Relaxed point defects in MnFe6Co5 (Cmmm)

Each is one defect in a periodic cell, named by the atoms that it adds and removes. Nearby atoms may have rearranged, and its site needn't be the most stable one. Unless it was free, the lattice is the bulk crystal's, which may come from another functional.

As in place of one Mn atom (AsCo30Fe36Mn5, net moment 172.1 μB), relaxed in r2SCAN:
72
Lattice="-6.0412 -6.0451 5.6935 -6.0412 6.0451 5.6935 -6.0412 6.0451 -5.6935" pbc="T T T"
Co -8.056 4.028 -2.847
Co -4.027 4.028 -2.847
Co -6.041 6.045 -2.835
Fe -8.053 2.039 -1.435
Fe -4.03 2.039 -1.435
Fe -10.066 4.016 -1.436
Fe -6.041 4.009 -1.428
Fe -8.057 6.045 -1.445
Fe -10.066 8.074 -1.436
Mn -8.061 0 0
Mn -4.021 0 0
As 0 0 0
Co -10.072 2.011 0
Co -6.041 2.004 0
Co -2.01 2.011 0
Co -8.058 4.033 0
Mn -10.071 6.045 0
Mn -6.041 6.045 0
Co -8.058 8.057 0
Co -10.072 10.079 0
Fe -8.053 2.039 1.435
Fe -4.03 2.039 1.435
Fe -10.066 4.016 1.436
Fe -6.041 4.009 1.428
Fe -12.082 6.045 1.448
Fe -8.057 6.045 1.445
Fe -10.066 8.074 1.436
Fe -10.045 0 1.469
Fe -6.041 0 1.451
Fe -2.037 0 1.469
Fe -12.082 2.067 1.462
Fe -12.082 10.024 1.462
Co -6.041 -2.017 2.846
Co -8.054 0 2.846
Co -4.028 0 2.846
Co -14.097 2.017 2.846
Co -10.068 2.017 2.846
Co -6.041 2.017 2.846
Co -12.082 4.028 2.848
Co -8.056 4.028 2.847
Co -4.027 4.028 2.847
Co -14.095 6.045 2.848
Co -10.069 6.045 2.848
Co -6.041 6.045 2.835
Co -12.082 8.062 2.848
Fe -6.041 -3.979 4.231
Fe -10.067 0 4.249
Fe -6.041 0 4.245
Fe -6.041 3.979 4.231
Fe -16.086 6.045 4.224
Fe -12.082 6.045 4.243
Fe -8.078 6.045 4.224
Fe -8.057 -2.029 4.258
Fe -12.082 2.036 4.266
Fe -8.057 2.029 4.258
Fe -14.094 4.006 4.258
Fe -10.071 4.006 4.258
Co -10.065 -2.012 5.694
Co -6.041 -2.008 5.694
Mn -8.053 0 5.694
Co -10.065 2.012 5.694
Co -6.041 2.008 5.694
Co -12.082 4.041 5.694
Co -8.051 4.034 5.694
Fe -8.057 -2.029 7.129
Fe -10.067 0 7.138
Fe -12.082 2.036 7.121
Fe -8.057 2.029 7.129
Fe -14.094 4.006 7.129
Fe -10.071 4.006 7.129
Co -14.097 2.017 8.541
Co -10.068 2.017 8.541

As in place of one Fe atom (AsCo30Fe35Mn6, net moment 171.6 μB), relaxed in r2SCAN:
72
Lattice="-6.0412 -6.0451 5.6935 -6.0412 6.0451 5.6935 -6.0412 6.0451 -5.6935" pbc="T T T"
Co -8.053 4.034 -2.843
Fe -8.054 2.047 -1.432
Fe -4.021 2.048 -1.432
Fe -10.062 4.014 -1.434
Fe -6.038 4.002 -1.44
Fe -8.057 6.047 -1.449
Fe -10.062 8.08 -1.434
Mn -8.049 0.002 0.003
Mn -4.026 0.002 0.003
Co -10.064 2 0.001
Co -6.038 2.005 0.003
Co -2.011 2.001 0.001
Co -8.049 4.042 0.003
Mn -10.066 6.047 0.003
Co -8.049 8.052 0.003
Fe -12.079 2.032 1.444
Fe -8.05 2.04 1.44
Fe -4.026 2.04 1.44
Fe -10.055 3.991 1.434
Fe -6.038 4.007 1.439
As -12.078 6.047 1.436
Fe -10.055 8.103 1.434
Fe -12.079 10.062 1.444
Fe -10.064 0.002 1.457
Fe -6.038 0.002 1.455
Fe -2.011 0.002 1.457
Fe -8.052 6.047 1.451
Co -10.064 -2.011 2.85
Co -6.038 -2.016 2.848
Co -8.054 0.002 2.845
Co -4.022 0.002 2.846
Co -10.064 2.015 2.85
Co -6.038 2.02 2.848
Co -8.051 4.027 2.847
Co -4.025 4.027 2.847
Co -12.079 0.002 2.854
Co -14.095 2.015 2.85
Co -12.079 4.01 2.863
Co -14.106 6.047 2.861
Co -10.051 6.047 2.862
Co -12.078 8.083 2.863
Fe -10.061 0.002 4.244
Fe -6.038 0.002 4.227
Fe -16.099 6.047 4.231
Fe -12.079 6.047 4.247
Fe -8.058 6.047 4.232
Fe -6.038 -4.002 4.257
Fe -8.055 -2.031 4.259
Fe -12.079 2.047 4.254
Fe -8.055 2.035 4.259
Fe -14.095 4.002 4.262
Fe -10.063 4.001 4.262
Fe -6.038 4.006 4.257
Co -10.068 -2.002 5.696
Co -6.038 -2.043 5.677
Mn -12.08 0.002 5.693
Mn -8.051 0.002 5.696
Co -10.068 2.006 5.696
Co -6.038 2.047 5.677
Co -16.105 4.049 5.694
Co -12.079 4.043 5.696
Co -8.053 4.048 5.694
Fe -8.061 -2.054 7.128
Fe -10.065 0.002 7.144
Fe -12.079 2.041 7.132
Fe -8.061 2.058 7.128
Fe -14.091 4.009 7.133
Fe -10.067 4.009 7.133
Co -12.079 0.002 8.539
Co -14.092 2.022 8.54
Co -10.066 2.022 8.54
Mn -12.079 0.002 11.384

As in place of one Co atom (AsCo29Fe36Mn6, net moment 173.1 μB), relaxed in r2SCAN:
72
Lattice="-6.0412 -6.0451 5.6935 -6.0412 6.0451 5.6935 -6.0412 6.0451 -5.6935" pbc="T T T"
Co -8.049 4.026 -2.85
Co -4.033 4.026 -2.85
Co -6.041 6.042 -2.843
Co -8.057 8.055 -2.84
Fe -10.03 3.999 -1.473
Fe -8.052 2.037 -1.438
Fe -4.031 2.037 -1.438
Fe -6.041 4.013 -1.431
Fe -8.06 6.042 -1.447
Fe -10.069 8.079 -1.433
Mn -8.062 0.002 0
Mn -4.021 0.002 0
Co -10.067 2.004 0
Co -6.041 2.01 0
Co -2.015 2.004 0
Co -8.053 4.035 0
Mn -10.106 6.013 0
Mn -6.041 6.044 0
Co -8.066 8.039 0
Fe -6.041 0.005 1.438
Fe -8.052 2.037 1.438
Fe -4.031 2.037 1.438
Fe -6.041 4.013 1.431
Fe -8.06 6.042 1.447
Fe -10.069 8.079 1.433
Fe -12.082 10.053 1.435
Fe -10.069 -0.003 1.455
Fe -2.013 -0.003 1.455
Fe -12.082 2.014 1.459
Fe -10.03 3.999 1.473
Fe -12.082 6.106 1.511
Co -6.041 -2.016 2.832
Co -8.06 0.001 2.837
Co -4.023 0.001 2.837
Co -6.041 2.03 2.838
Co -8.049 4.026 2.85
Co -4.033 4.026 2.85
Co -6.041 6.042 2.843
Co -8.057 8.055 2.84
Co -10.067 2.01 2.854
Co -12.082 4.029 2.862
Co -14.101 6.046 2.857
Co -10.064 6.046 2.857
Co -12.082 8.075 2.855
Fe -6.041 -4.032 4.235
Fe -8.093 -2.046 4.221
Fe -10.064 -0.003 4.247
Fe -6.041 0.061 4.183
Fe -16.111 6.042 4.239
Fe -8.054 6.042 4.239
Fe -12.082 2.036 4.263
Fe -8.055 2.034 4.26
Fe -14.101 4.002 4.265
Fe -10.064 4.002 4.265
Fe -6.041 4.008 4.259
Fe -12.082 6.05 4.255
Mn -6.041 -6.043 5.694
Co -10.071 -2.01 5.694
As -6.041 -1.907 5.694
Mn -8.018 -0.032 5.694
Co -10.058 1.994 5.694
Co -6.041 2.018 5.694
Co -16.113 4.039 5.694
Co -12.082 4.036 5.694
Co -8.052 4.039 5.694
Fe -10.064 -0.003 7.14
Fe -12.082 2.036 7.124
Fe -8.055 2.034 7.127
Fe -14.101 4.002 7.122
Fe -10.064 4.002 7.122
Fe -8.093 -2.046 7.166
Co -10.067 2.01 8.533
